Relaxed structures from a DFT study of these cases:
- a 2-atom Au cluster on Ag(111)
- a single Au adatom on Ag(111)
- a 3-atom Au cluster on Ag(111)
- a 4-atom Au cluster on Ag(111)
- a 5-atom Au cluster on Ag(111)
- a 6-atom Au cluster on Ag(111)

They can include metastable forms and reference structures, such as a clean host or a free molecule. Learned potentials proposed many of the starting structures, and made any amorphous part.

A slab (Ag64Au), relaxed in r2SCAN+rVV10 with the first 32 atoms held:
65
Lattice="11.5315 0 0 5.7657 9.9866 0 0 0 25.6" pbc="T T F"
Ag 1.441 0.832 2
Ag 4.324 0.832 2
Ag 7.207 0.832 2
Ag 10.09 0.832 2
Ag 2.883 3.329 2
Ag 5.766 3.329 2
Ag 8.649 3.329 2
Ag 11.532 3.329 2
Ag 4.324 5.826 2
Ag 7.207 5.826 2
Ag 10.09 5.826 2
Ag 12.973 5.826 2
Ag 5.766 8.322 2
Ag 8.649 8.322 2
Ag 11.532 8.322 2
Ag 14.414 8.322 2
Ag 2.883 1.664 4.354
Ag 5.766 1.664 4.354
Ag 8.649 1.664 4.354
Ag 11.532 1.664 4.354
Ag 4.324 4.161 4.354
Ag 7.207 4.161 4.354
Ag 10.09 4.161 4.354
Ag 12.973 4.161 4.354
Ag 5.766 6.658 4.354
Ag 8.649 6.658 4.354
Ag 11.532 6.658 4.354
Ag 14.414 6.658 4.354
Ag 7.207 9.154 4.354
Ag 10.09 9.154 4.354
Ag 12.973 9.154 4.354
Ag 15.856 9.154 4.354
Ag 0.006 0.003 6.677
Ag 2.88 0.003 6.673
Ag 5.755 0.003 6.676
Ag 1.443 2.493 6.673
Ag 4.318 2.493 6.673
Ag 7.203 2.495 6.676
Ag 10.089 2.495 6.676
Ag 2.88 4.982 6.676
Ag 5.763 4.99 6.676
Ag 8.646 4.992 6.67
Ag 11.53 4.99 6.676
Ag 7.206 7.489 6.676
Ag 10.087 7.489 6.676
Ag 12.972 7.489 6.661
Ag 15.852 7.489 6.661
Ag 14.412 9.983 6.661
Ag 1.386 0.8 9.005
Ag 4.374 0.799 9.005
Ag 7.221 0.828 9.003
Ag 10.071 0.828 9.003
Ag 5.767 3.329 9.018
Ag 8.645 3.33 9.01
Ag 11.524 3.329 9.017
Ag 2.879 3.388 9.005
Ag 4.327 5.839 9.003
Ag 7.207 5.822 9.01
Ag 10.084 5.822 9.011
Ag 12.964 5.839 9.003
Ag 5.753 8.307 9.003
Ag 8.646 8.315 9.017
Ag 11.539 8.307 9.003
Ag 14.412 8.32 9.001
Au 2.881 1.663 11.071

A slab (Ag64Au), relaxed in r2SCAN+rVV10 with the first 32 atoms held:
65
Lattice="11.5315 0 0 5.7657 9.9866 0 0 0 25.6" pbc="T T F"
Ag 1.441 0.832 2
Ag 4.324 0.832 2
Ag 7.207 0.832 2
Ag 10.09 0.832 2
Ag 2.883 3.329 2
Ag 5.766 3.329 2
Ag 8.649 3.329 2
Ag 11.532 3.329 2
Ag 4.324 5.826 2
Ag 7.207 5.826 2
Ag 10.09 5.826 2
Ag 12.973 5.826 2
Ag 5.766 8.322 2
Ag 8.649 8.322 2
Ag 11.532 8.322 2
Ag 14.414 8.322 2
Ag 2.883 1.664 4.354
Ag 5.766 1.664 4.354
Ag 8.649 1.664 4.354
Ag 11.532 1.664 4.354
Ag 4.324 4.161 4.354
Ag 7.207 4.161 4.354
Ag 10.09 4.161 4.354
Ag 12.973 4.161 4.354
Ag 5.766 6.658 4.354
Ag 8.649 6.658 4.354
Ag 11.532 6.658 4.354
Ag 14.414 6.658 4.354
Ag 7.207 9.154 4.354
Ag 10.09 9.154 4.354
Ag 12.973 9.154 4.354
Ag 15.856 9.154 4.354
Ag 1.44 2.495 6.674
Ag 4.324 2.501 6.682
Ag 7.2 2.501 6.682
Ag 10.085 2.495 6.674
Ag 2.887 4.991 6.682
Ag 5.762 4.991 6.671
Ag 8.638 4.99 6.682
Ag 11.528 4.989 6.667
Ag 4.325 7.481 6.682
Ag 7.199 7.481 6.682
Ag 10.087 7.488 6.673
Ag 12.969 7.488 6.674
Ag 8.643 9.985 6.668
Ag 11.528 9.983 6.673
Ag 14.412 9.985 6.667
Ag 17.293 9.982 6.675
Ag 1.436 0.83 9.01
Ag 4.315 0.817 9.006
Ag 7.209 0.817 9.007
Ag 10.087 0.83 9.01
Ag 2.872 3.322 9.025
Ag 5.762 3.274 9.013
Ag 8.652 3.322 9.026
Ag 11.527 3.325 9.01
Ag 4.274 5.849 9.012
Ag 7.249 5.849 9.011
Ag 10.1 5.825 9.006
Ag 12.955 5.825 9.006
Ag 5.762 8.328 9.026
Ag 8.653 8.331 9.007
Ag 11.527 8.32 9.013
Ag 14.401 8.331 9.007
Au 5.762 4.993 11.091

A slab (Ag64Au), relaxed in RPBE with the first 32 atoms held:
65
Lattice="11.9102 0 0 5.9551 10.3145 0 0 0 26.4407" pbc="T T F"
Ag 1.488 0.859 2.066
Ag 4.466 0.859 2.066
Ag 7.444 0.859 2.066
Ag 10.421 0.859 2.066
Ag 2.978 3.438 2.066
Ag 5.955 3.438 2.066
Ag 8.933 3.438 2.066
Ag 11.911 3.438 2.066
Ag 4.466 6.017 2.066
Ag 7.444 6.017 2.066
Ag 10.421 6.017 2.066
Ag 13.399 6.017 2.066
Ag 5.955 8.595 2.066
Ag 8.933 8.595 2.066
Ag 11.911 8.595 2.066
Ag 14.887 8.595 2.066
Ag 2.978 1.719 4.497
Ag 5.955 1.719 4.497
Ag 8.933 1.719 4.497
Ag 11.911 1.719 4.497
Ag 4.466 4.298 4.497
Ag 7.444 4.298 4.497
Ag 10.421 4.298 4.497
Ag 13.399 4.298 4.497
Ag 5.955 6.877 4.497
Ag 8.933 6.877 4.497
Ag 11.911 6.877 4.497
Ag 14.887 6.877 4.497
Ag 7.444 9.455 4.497
Ag 10.421 9.455 4.497
Ag 13.399 9.455 4.497
Ag 16.377 9.455 4.497
Ag 0.019 0.011 6.901
Ag 2.978 0.008 6.894
Ag 5.937 0.011 6.901
Ag 1.496 2.575 6.894
Ag 4.46 2.575 6.894
Ag 7.443 2.578 6.886
Ag 10.423 2.578 6.886
Ag 2.978 5.136 6.901
Ag 5.954 5.157 6.886
Ag 8.933 5.157 6.881
Ag 11.911 5.157 6.886
Ag 7.444 7.737 6.886
Ag 10.422 7.737 6.886
Ag 13.401 7.737 6.873
Ag 16.375 7.737 6.873
Ag 14.888 10.312 6.873
Ag 1.447 0.835 9.325
Ag 4.509 0.835 9.325
Ag 7.46 0.857 9.287
Ag 10.406 0.857 9.287
Ag 5.968 3.446 9.295
Ag 8.933 3.442 9.296
Ag 11.897 3.446 9.295
Ag 2.978 3.487 9.325
Ag 4.472 6.032 9.287
Ag 7.447 6.015 9.296
Ag 10.418 6.015 9.296
Ag 13.394 6.032 9.287
Ag 5.945 8.583 9.287
Ag 8.933 8.581 9.295
Ag 11.921 8.583 9.287
Ag 14.888 8.595 9.287
Au 2.978 1.719 11.461

A slab (Ag64Au), relaxed in PBEsol with the first 32 atoms held:
65
Lattice="11.467 0 0 5.7335 9.9307 0 0 0 25.4569" pbc="T T F"
Ag 1.433 0.827 1.989
Ag 4.3 0.827 1.989
Ag 7.167 0.827 1.989
Ag 10.034 0.827 1.989
Ag 2.867 3.31 1.989
Ag 5.734 3.31 1.989
Ag 8.601 3.31 1.989
Ag 11.467 3.31 1.989
Ag 4.3 5.793 1.989
Ag 7.167 5.793 1.989
Ag 10.034 5.793 1.989
Ag 12.901 5.793 1.989
Ag 5.734 8.275 1.989
Ag 8.601 8.275 1.989
Ag 11.467 8.275 1.989
Ag 14.333 8.275 1.989
Ag 2.867 1.655 4.33
Ag 5.734 1.655 4.33
Ag 8.601 1.655 4.33
Ag 11.467 1.655 4.33
Ag 4.3 4.138 4.33
Ag 7.167 4.138 4.33
Ag 10.034 4.138 4.33
Ag 12.901 4.138 4.33
Ag 5.734 6.621 4.33
Ag 8.601 6.621 4.33
Ag 11.467 6.621 4.33
Ag 14.333 6.621 4.33
Ag 7.167 9.103 4.33
Ag 10.034 9.103 4.33
Ag 12.9 9.103 4.33
Ag 15.767 9.103 4.33
Ag 0.006 0.003 6.636
Ag 2.864 0.003 6.632
Ag 5.723 0.003 6.636
Ag 1.435 2.479 6.632
Ag 4.294 2.479 6.632
Ag 7.163 2.481 6.635
Ag 10.033 2.481 6.635
Ag 2.864 4.954 6.636
Ag 5.73 4.962 6.635
Ag 8.598 4.964 6.629
Ag 11.465 4.962 6.635
Ag 7.165 7.448 6.635
Ag 10.03 7.448 6.635
Ag 12.899 7.447 6.621
Ag 15.764 7.447 6.621
Ag 14.332 9.928 6.621
Ag 1.379 0.796 8.943
Ag 4.35 0.795 8.942
Ag 7.18 0.823 8.94
Ag 10.015 0.823 8.94
Ag 8.597 3.311 8.948
Ag 2.863 3.369 8.942
Ag 4.303 5.806 8.94
Ag 7.166 5.789 8.948
Ag 10.028 5.789 8.948
Ag 12.891 5.806 8.941
Ag 5.72 8.261 8.94
Ag 11.475 8.261 8.941
Ag 14.331 8.274 8.938
Ag 5.734 3.31 8.955
Ag 11.459 3.311 8.955
Ag 8.597 8.269 8.955
Au 2.865 1.654 10.997

A slab (Ag64Au2), relaxed in r2SCAN+rVV10 with the first 32 atoms held:
66
Lattice="11.5315 0 0 5.7657 9.9866 0 0 0 25.6" pbc="T T F"
Ag 1.441 0.832 2
Ag 4.324 0.832 2
Ag 7.207 0.832 2
Ag 10.09 0.832 2
Ag 2.883 3.329 2
Ag 5.766 3.329 2
Ag 8.649 3.329 2
Ag 11.532 3.329 2
Ag 4.324 5.826 2
Ag 7.207 5.826 2
Ag 10.09 5.826 2
Ag 12.973 5.826 2
Ag 5.766 8.322 2
Ag 8.649 8.322 2
Ag 11.532 8.322 2
Ag 14.414 8.322 2
Ag 2.883 1.664 4.354
Ag 5.766 1.664 4.354
Ag 8.649 1.664 4.354
Ag 11.532 1.664 4.354
Ag 4.324 4.161 4.354
Ag 7.207 4.161 4.354
Ag 10.09 4.161 4.354
Ag 12.973 4.161 4.354
Ag 5.766 6.658 4.354
Ag 8.649 6.658 4.354
Ag 11.532 6.658 4.354
Ag 14.414 6.658 4.354
Ag 7.207 9.154 4.354
Ag 10.09 9.154 4.354
Ag 12.973 9.154 4.354
Ag 15.856 9.154 4.354
Ag 2.886 0.001 6.671
Ag 5.754 0.004 6.678
Ag 8.657 0.004 6.678
Ag 11.524 0 6.671
Ag 4.321 2.491 6.68
Ag 7.206 2.497 6.689
Ag 10.09 2.491 6.68
Ag 12.971 2.497 6.674
Ag 2.881 4.985 6.68
Ag 5.763 4.988 6.68
Ag 8.648 4.988 6.68
Ag 11.529 4.985 6.68
Ag 7.206 7.49 6.684
Ag 10.089 7.49 6.669
Ag 12.971 7.492 6.658
Ag 15.853 7.489 6.668
Ag 1.439 0.76 8.938
Ag 4.376 0.812 9.041
Ag 7.205 0.826 9.005
Ag 10.035 0.812 9.042
Ag 5.766 3.33 9.032
Ag 8.644 3.33 9.032
Ag 2.899 3.39 9.011
Ag 11.51 3.391 9.01
Ag 4.331 5.84 9.009
Ag 7.205 5.82 9.017
Ag 10.079 5.841 9.009
Ag 12.971 5.851 9.001
Ag 5.751 8.303 9.015
Ag 8.659 8.304 9.016
Ag 11.537 8.313 9.003
Ag 14.405 8.313 9.003
Au 2.824 1.666 11.103
Au 11.587 1.67 11.103

A slab (Ag64Au2), relaxed in r2SCAN+rVV10 with the first 32 atoms held:
66
Lattice="11.5315 0 0 5.7657 9.9866 0 0 0 25.6" pbc="T T F"
Ag 1.441 0.832 2
Ag 4.324 0.832 2
Ag 7.207 0.832 2
Ag 10.09 0.832 2
Ag 2.883 3.329 2
Ag 5.766 3.329 2
Ag 8.649 3.329 2
Ag 11.532 3.329 2
Ag 4.324 5.826 2
Ag 7.207 5.826 2
Ag 10.09 5.826 2
Ag 12.973 5.826 2
Ag 5.766 8.322 2
Ag 8.649 8.322 2
Ag 11.532 8.322 2
Ag 14.414 8.322 2
Ag 2.883 1.664 4.354
Ag 5.766 1.664 4.354
Ag 8.649 1.664 4.354
Ag 11.532 1.664 4.354
Ag 4.324 4.161 4.354
Ag 7.207 4.161 4.354
Ag 10.09 4.161 4.354
Ag 12.973 4.161 4.354
Ag 5.766 6.658 4.354
Ag 8.649 6.658 4.354
Ag 11.532 6.658 4.354
Ag 14.414 6.658 4.354
Ag 7.207 9.154 4.354
Ag 10.09 9.154 4.354
Ag 12.973 9.154 4.354
Ag 15.856 9.154 4.354
Ag 4.322 2.484 6.686
Ag 7.205 2.494 6.675
Ag 10.089 2.484 6.686
Ag 12.971 2.501 6.669
Ag 5.763 4.991 6.668
Ag 8.648 4.991 6.668
Ag 11.53 4.992 6.668
Ag 14.412 4.992 6.668
Ag 7.205 7.5 6.691
Ag 10.088 7.491 6.676
Ag 12.971 7.495 6.68
Ag 15.855 7.492 6.676
Ag 5.764 9.982 6.673
Ag 8.647 9.982 6.674
Ag 11.52 9.984 6.681
Ag 14.422 9.985 6.681
Ag 1.439 0.899 8.941
Ag 4.371 0.847 9.046
Ag 7.205 0.835 9.001
Ag 10.039 0.848 9.046
Ag 2.891 3.349 9.018
Ag 5.77 3.335 9.008
Ag 8.64 3.335 9.008
Ag 11.52 3.348 9.018
Ag 4.316 5.811 9.005
Ag 7.205 5.804 9.002
Ag 10.095 5.81 9.005
Ag 12.971 5.827 9.009
Ag 5.739 8.268 9.016
Ag 8.672 8.267 9.016
Ag 11.536 8.317 9.032
Ag 14.406 8.318 9.032
Au 5.822 9.985 11.118
Au 8.587 9.983 11.118

A slab (Ag64Au2), relaxed in r2SCAN+rVV10 with the first 32 atoms held:
66
Lattice="11.5315 0 0 5.7657 9.9866 0 0 0 25.6" pbc="T T F"
Ag 1.441 0.832 2
Ag 4.324 0.832 2
Ag 7.207 0.832 2
Ag 10.09 0.832 2
Ag 2.883 3.329 2
Ag 5.766 3.329 2
Ag 8.649 3.329 2
Ag 11.532 3.329 2
Ag 4.324 5.826 2
Ag 7.207 5.826 2
Ag 10.09 5.826 2
Ag 12.973 5.826 2
Ag 5.766 8.322 2
Ag 8.649 8.322 2
Ag 11.532 8.322 2
Ag 14.414 8.322 2
Ag 2.883 1.664 4.354
Ag 5.766 1.664 4.354
Ag 8.649 1.664 4.354
Ag 11.532 1.664 4.354
Ag 4.324 4.161 4.354
Ag 7.207 4.161 4.354
Ag 10.09 4.161 4.354
Ag 12.973 4.161 4.354
Ag 5.766 6.658 4.354
Ag 8.649 6.658 4.354
Ag 11.532 6.658 4.354
Ag 14.414 6.658 4.354
Ag 7.207 9.154 4.354
Ag 10.09 9.154 4.354
Ag 12.973 9.154 4.354
Ag 15.856 9.154 4.354
Ag 4.32 2.494 6.67
Ag 7.204 2.494 6.678
Ag 10.086 2.493 6.673
Ag 12.968 2.494 6.678
Ag 5.764 4.992 6.683
Ag 8.643 4.991 6.673
Ag 11.528 4.991 6.673
Ag 14.408 4.992 6.683
Ag 7.203 7.484 6.683
Ag 10.086 7.486 6.678
Ag 12.968 7.485 6.684
Ag 15.852 7.487 6.677
Ag 8.645 9.984 6.67
Ag 11.527 9.984 6.67
Ag 14.412 9.985 6.683
Ag 17.291 9.985 6.683
Ag 1.445 0.819 9.013
Ag 4.319 0.829 9.016
Ag 7.194 0.819 9.013
Ag 10.085 0.828 9.03
Ag 2.89 3.323 9.013
Ag 5.748 3.323 9.013
Ag 8.606 3.304 9
Ag 11.563 3.304 9.001
Ag 4.319 5.824 9.022
Ag 7.202 5.822 9.031
Ag 12.968 5.822 9.03
Ag 10.085 5.865 9
Ag 5.759 8.317 9.023
Ag 8.639 8.331 9.013
Ag 11.531 8.331 9.013
Ag 14.411 8.317 9.022
Au 10.084 4.159 11.096
Au 10.086 4.145 13.612

A slab (Ag64Au2), relaxed in r2SCAN+rVV10 with the first 32 atoms held:
66
Lattice="11.5315 0 0 5.7657 9.9866 0 0 0 25.6" pbc="T T F"
Ag 1.441 0.832 2
Ag 4.324 0.832 2
Ag 7.207 0.832 2
Ag 10.09 0.832 2
Ag 2.883 3.329 2
Ag 5.766 3.329 2
Ag 8.649 3.329 2
Ag 11.532 3.329 2
Ag 4.324 5.826 2
Ag 7.207 5.826 2
Ag 10.09 5.826 2
Ag 12.973 5.826 2
Ag 5.766 8.322 2
Ag 8.649 8.322 2
Ag 11.532 8.322 2
Ag 14.414 8.322 2
Ag 2.883 1.664 4.354
Ag 5.766 1.664 4.354
Ag 8.649 1.664 4.354
Ag 11.532 1.664 4.354
Ag 4.324 4.161 4.354
Ag 7.207 4.161 4.354
Ag 10.09 4.161 4.354
Ag 12.973 4.161 4.354
Ag 5.766 6.658 4.354
Ag 8.649 6.658 4.354
Ag 11.532 6.658 4.354
Ag 14.414 6.658 4.354
Ag 7.207 9.154 4.354
Ag 10.09 9.154 4.354
Ag 12.973 9.154 4.354
Ag 15.856 9.154 4.354
Ag 2.883 0 6.672
Ag 8.644 0 6.672
Ag 1.44 2.495 6.678
Ag 4.319 2.497 6.681
Ag 7.207 2.497 6.68
Ag 10.088 2.496 6.679
Ag 5.763 4.989 6.672
Ag 8.647 4.992 6.679
Ag 11.53 4.992 6.672
Ag 14.412 4.992 6.678
Ag 7.205 7.488 6.678
Ag 10.088 7.489 6.678
Ag 12.971 7.488 6.679
Ag 15.853 7.488 6.678
Ag 11.529 9.981 6.681
Ag 17.295 9.985 6.678
Ag 1.443 0.82 9.012
Ag 4.322 0.83 9.018
Ag 7.204 0.83 9.019
Ag 10.084 0.821 9.012
Ag 2.883 3.326 9.033
Ag 5.762 3.327 9.018
Ag 8.641 3.324 9.029
Ag 11.531 3.292 9.004
Ag 4.332 5.825 9.012
Ag 7.194 5.825 9.012
Ag 10.058 5.843 9.004
Ag 12.999 5.84 9.008
Ag 5.763 8.32 9.022
Ag 8.639 8.329 9.012
Ag 11.529 8.324 9.034
Ag 14.418 8.328 9.012
Au 11.524 4.988 11.115
Au 11.351 4.89 13.626

A slab (Ag64Au2), relaxed in RPBE with the first 32 atoms held:
66
Lattice="11.9102 0 0 5.9551 10.3145 0 0 0 26.4407" pbc="T T F"
Ag 1.488 0.859 2.066
Ag 4.466 0.859 2.066
Ag 7.444 0.859 2.066
Ag 10.421 0.859 2.066
Ag 2.978 3.438 2.066
Ag 5.955 3.438 2.066
Ag 8.933 3.438 2.066
Ag 11.911 3.438 2.066
Ag 4.466 6.017 2.066
Ag 7.444 6.017 2.066
Ag 10.421 6.017 2.066
Ag 13.399 6.017 2.066
Ag 5.955 8.595 2.066
Ag 8.933 8.595 2.066
Ag 11.911 8.595 2.066
Ag 14.887 8.595 2.066
Ag 2.978 1.719 4.497
Ag 5.955 1.719 4.497
Ag 8.933 1.719 4.497
Ag 11.911 1.719 4.497
Ag 4.466 4.298 4.497
Ag 7.444 4.298 4.497
Ag 10.421 4.298 4.497
Ag 13.399 4.298 4.497
Ag 5.955 6.877 4.497
Ag 8.933 6.877 4.497
Ag 11.911 6.877 4.497
Ag 14.887 6.877 4.497
Ag 7.444 9.455 4.497
Ag 10.421 9.455 4.497
Ag 13.399 9.455 4.497
Ag 16.377 9.455 4.497
Ag 2.976 0.009 6.891
Ag 5.936 0.009 6.893
Ag 8.953 0.009 6.893
Ag 11.912 0.009 6.891
Ag 1.489 2.578 6.891
Ag 4.463 2.572 6.89
Ag 7.444 2.578 6.891
Ag 10.425 2.572 6.89
Ag 2.978 5.141 6.893
Ag 11.91 5.141 6.893
Ag 5.953 5.154 6.883
Ag 8.935 5.154 6.883
Ag 7.444 7.736 6.885
Ag 10.425 7.738 6.871
Ag 13.399 7.74 6.862
Ag 16.373 7.737 6.871
Ag 1.489 0.79 9.256
Ag 7.444 0.853 9.276
Ag 5.964 3.445 9.3
Ag 8.924 3.445 9.3
Ag 3.005 3.494 9.307
Ag 11.883 3.495 9.307
Ag 4.474 6.033 9.282
Ag 7.444 6.013 9.292
Ag 10.414 6.033 9.282
Ag 13.399 6.042 9.273
Ag 5.942 8.571 9.281
Ag 8.946 8.571 9.281
Ag 11.918 8.589 9.277
Ag 14.88 8.589 9.277
Ag 4.512 0.847 9.352
Ag 10.376 0.847 9.352
Au 2.914 1.738 11.473
Au 11.974 1.739 11.473

A slab (Ag64Au2), relaxed in PBEsol with the first 32 atoms held:
66
Lattice="11.467 0 0 5.7335 9.9307 0 0 0 25.4569" pbc="T T F"
Ag 1.433 0.827 1.989
Ag 4.3 0.827 1.989
Ag 7.167 0.827 1.989
Ag 10.034 0.827 1.989
Ag 2.867 3.31 1.989
Ag 5.734 3.31 1.989
Ag 8.601 3.31 1.989
Ag 11.467 3.31 1.989
Ag 4.3 5.793 1.989
Ag 7.167 5.793 1.989
Ag 10.034 5.793 1.989
Ag 12.901 5.793 1.989
Ag 5.734 8.275 1.989
Ag 8.601 8.275 1.989
Ag 11.467 8.275 1.989
Ag 14.333 8.275 1.989
Ag 2.867 1.655 4.33
Ag 5.734 1.655 4.33
Ag 8.601 1.655 4.33
Ag 11.467 1.655 4.33
Ag 4.3 4.138 4.33
Ag 7.167 4.138 4.33
Ag 10.034 4.138 4.33
Ag 12.901 4.138 4.33
Ag 5.734 6.621 4.33
Ag 8.601 6.621 4.33
Ag 11.467 6.621 4.33
Ag 14.333 6.621 4.33
Ag 7.167 9.103 4.33
Ag 10.034 9.103 4.33
Ag 12.9 9.103 4.33
Ag 15.767 9.103 4.33
Ag 2.871 0.001 6.631
Ag 5.723 0.005 6.638
Ag 8.61 0.005 6.638
Ag 11.462 0.001 6.631
Ag 1.433 2.483 6.634
Ag 4.297 2.477 6.64
Ag 7.167 2.483 6.647
Ag 10.036 2.477 6.64
Ag 2.867 4.957 6.639
Ag 5.731 4.96 6.639
Ag 8.601 4.96 6.639
Ag 11.466 4.957 6.639
Ag 7.167 7.449 6.642
Ag 10.035 7.448 6.627
Ag 15.765 7.448 6.627
Ag 12.9 7.451 6.618
Ag 1.433 0.757 8.888
Ag 7.167 0.822 8.942
Ag 4.308 5.808 8.947
Ag 10.025 5.808 8.947
Ag 12.9 5.818 8.937
Ag 11.474 8.268 8.941
Ag 14.326 8.268 8.941
Ag 4.349 0.809 8.986
Ag 9.984 0.81 8.986
Ag 5.735 3.312 8.968
Ag 8.598 3.312 8.968
Ag 2.884 3.369 8.955
Ag 11.448 3.37 8.955
Ag 7.166 5.788 8.953
Ag 5.72 8.257 8.952
Ag 8.613 8.258 8.952
Au 2.801 1.663 11.042
Au 11.532 1.665 11.042

A slab (Ag64Au2), relaxed in RPBE with the first 32 atoms held:
66
Lattice="11.9102 0 0 5.9551 10.3145 0 0 0 26.4407" pbc="T T F"
Ag 1.488 0.859 2.066
Ag 4.466 0.859 2.066
Ag 7.444 0.859 2.066
Ag 10.421 0.859 2.066
Ag 2.978 3.438 2.066
Ag 5.955 3.438 2.066
Ag 8.933 3.438 2.066
Ag 11.911 3.438 2.066
Ag 4.466 6.017 2.066
Ag 7.444 6.017 2.066
Ag 10.421 6.017 2.066
Ag 13.399 6.017 2.066
Ag 5.955 8.595 2.066
Ag 8.933 8.595 2.066
Ag 11.911 8.595 2.066
Ag 14.887 8.595 2.066
Ag 2.978 1.719 4.497
Ag 5.955 1.719 4.497
Ag 8.933 1.719 4.497
Ag 11.911 1.719 4.497
Ag 4.466 4.298 4.497
Ag 7.444 4.298 4.497
Ag 10.421 4.298 4.497
Ag 13.399 4.298 4.497
Ag 5.955 6.877 4.497
Ag 8.933 6.877 4.497
Ag 11.911 6.877 4.497
Ag 14.887 6.877 4.497
Ag 7.444 9.455 4.497
Ag 10.421 9.455 4.497
Ag 13.399 9.455 4.497
Ag 16.377 9.455 4.497
Ag 2.979 0.001 6.878
Ag 5.955 0.001 6.878
Ag 8.934 0.002 6.889
Ag 11.91 0.002 6.889
Ag 4.467 2.578 6.878
Ag 7.456 2.585 6.899
Ag 10.422 2.58 6.888
Ag 13.389 2.585 6.899
Ag 5.958 5.158 6.889
Ag 8.935 5.157 6.888
Ag 11.91 5.157 6.888
Ag 14.886 5.158 6.889
Ag 4.467 7.736 6.885
Ag 7.446 7.734 6.889
Ag 10.422 7.723 6.899
Ag 13.399 7.734 6.89
Ag 1.497 0.852 9.291
Ag 4.467 0.86 9.298
Ag 7.437 0.851 9.291
Ag 10.422 0.852 9.3
Ag 2.99 3.436 9.291
Ag 5.945 3.436 9.291
Ag 8.915 3.428 9.319
Ag 11.929 3.428 9.319
Ag 4.467 6.018 9.302
Ag 7.437 6.021 9.3
Ag 10.422 6.037 9.32
Ag 13.407 6.021 9.3
Ag 5.955 8.595 9.302
Ag 8.93 8.606 9.291
Ag 11.914 8.606 9.291
Ag 14.89 8.595 9.302
Au 10.422 4.296 11.507
Au 10.411 4.283 14.088

A slab (Ag64Au2), relaxed in PBEsol with the first 32 atoms held:
66
Lattice="11.467 0 0 5.7335 9.9307 0 0 0 25.4569" pbc="T T F"
Ag 1.433 0.827 1.989
Ag 4.3 0.827 1.989
Ag 7.167 0.827 1.989
Ag 10.034 0.827 1.989
Ag 2.867 3.31 1.989
Ag 5.734 3.31 1.989
Ag 8.601 3.31 1.989
Ag 11.467 3.31 1.989
Ag 4.3 5.793 1.989
Ag 7.167 5.793 1.989
Ag 10.034 5.793 1.989
Ag 12.901 5.793 1.989
Ag 5.734 8.275 1.989
Ag 8.601 8.275 1.989
Ag 11.467 8.275 1.989
Ag 14.333 8.275 1.989
Ag 2.867 1.655 4.33
Ag 5.734 1.655 4.33
Ag 8.601 1.655 4.33
Ag 11.467 1.655 4.33
Ag 4.3 4.138 4.33
Ag 7.167 4.138 4.33
Ag 10.034 4.138 4.33
Ag 12.901 4.138 4.33
Ag 5.734 6.621 4.33
Ag 8.601 6.621 4.33
Ag 11.467 6.621 4.33
Ag 14.333 6.621 4.33
Ag 7.167 9.103 4.33
Ag 10.034 9.103 4.33
Ag 12.9 9.103 4.33
Ag 15.767 9.103 4.33
Ag 2.867 0 6.628
Ag 5.733 0 6.628
Ag 8.602 0.001 6.641
Ag 11.465 0.001 6.641
Ag 4.3 2.482 6.628
Ag 7.17 2.484 6.639
Ag 10.034 2.483 6.636
Ag 12.897 2.484 6.639
Ag 5.736 4.966 6.641
Ag 8.6 4.965 6.636
Ag 11.467 4.965 6.636
Ag 14.331 4.966 6.641
Ag 4.3 7.448 6.635
Ag 7.167 7.445 6.641
Ag 10.034 7.444 6.64
Ag 12.9 7.445 6.641
Ag 1.441 0.817 8.948
Ag 7.158 0.817 8.948
Ag 2.879 3.307 8.948
Ag 5.721 3.307 8.948
Ag 8.596 8.287 8.948
Ag 11.471 8.287 8.948
Ag 4.3 0.827 8.951
Ag 10.033 0.826 8.964
Ag 8.567 3.291 8.954
Ag 11.499 3.291 8.954
Ag 4.3 5.794 8.957
Ag 7.166 5.792 8.964
Ag 10.033 5.83 8.955
Ag 12.901 5.793 8.964
Ag 5.732 8.274 8.958
Ag 14.335 8.274 8.958
Au 10.033 4.136 11.048
Au 10.03 4.121 13.56

A slab (Ag64Au3), relaxed in r2SCAN+rVV10 with the first 32 atoms held:
67
Lattice="11.5315 0 0 5.7657 9.9866 0 0 0 25.6" pbc="T T F"
Ag 1.441 0.832 2
Ag 4.324 0.832 2
Ag 7.207 0.832 2
Ag 10.09 0.832 2
Ag 2.883 3.329 2
Ag 5.766 3.329 2
Ag 8.649 3.329 2
Ag 11.532 3.329 2
Ag 4.324 5.826 2
Ag 7.207 5.826 2
Ag 10.09 5.826 2
Ag 12.973 5.826 2
Ag 5.766 8.322 2
Ag 8.649 8.322 2
Ag 11.532 8.322 2
Ag 14.414 8.322 2
Ag 2.883 1.664 4.354
Ag 5.766 1.664 4.354
Ag 8.649 1.664 4.354
Ag 11.532 1.664 4.354
Ag 4.324 4.161 4.354
Ag 7.207 4.161 4.354
Ag 10.09 4.161 4.354
Ag 12.973 4.161 4.354
Ag 5.766 6.658 4.354
Ag 8.649 6.658 4.354
Ag 11.532 6.658 4.354
Ag 14.414 6.658 4.354
Ag 7.207 9.154 4.354
Ag 10.09 9.154 4.354
Ag 12.973 9.154 4.354
Ag 15.856 9.154 4.354
Ag 5.766 0.002 6.664
Ag 8.641 0.002 6.663
Ag 1.438 2.49 6.655
Ag 4.335 2.498 6.669
Ag 7.204 2.513 6.706
Ag 10.072 2.498 6.67
Ag 5.762 4.987 6.693
Ag 8.646 4.987 6.693
Ag 11.529 4.991 6.674
Ag 14.41 4.991 6.674
Ag 4.32 7.481 6.679
Ag 7.203 7.481 6.687
Ag 10.087 7.481 6.678
Ag 12.969 7.481 6.684
Ag 8.65 9.985 6.671
Ag 17.289 9.984 6.671
Ag 2.869 3.253 8.937
Ag 11.536 3.253 8.938
Ag 1.437 0.789 9.007
Ag 4.333 0.814 9.012
Ag 7.204 0.828 9.008
Ag 10.072 0.814 9.012
Ag 4.336 5.884 9.013
Ag 10.07 5.884 9.012
Ag 12.969 5.876 9.026
Ag 5.766 8.329 9.014
Ag 8.64 8.33 9.014
Ag 11.529 8.346 9.007
Ag 14.409 8.345 9.007
Ag 5.782 3.32 9.078
Ag 8.624 3.32 9.078
Ag 7.204 5.824 9.051
Au 4.131 4.195 11.131
Au 10.274 4.196 11.131
Au 12.968 4.136 11.181
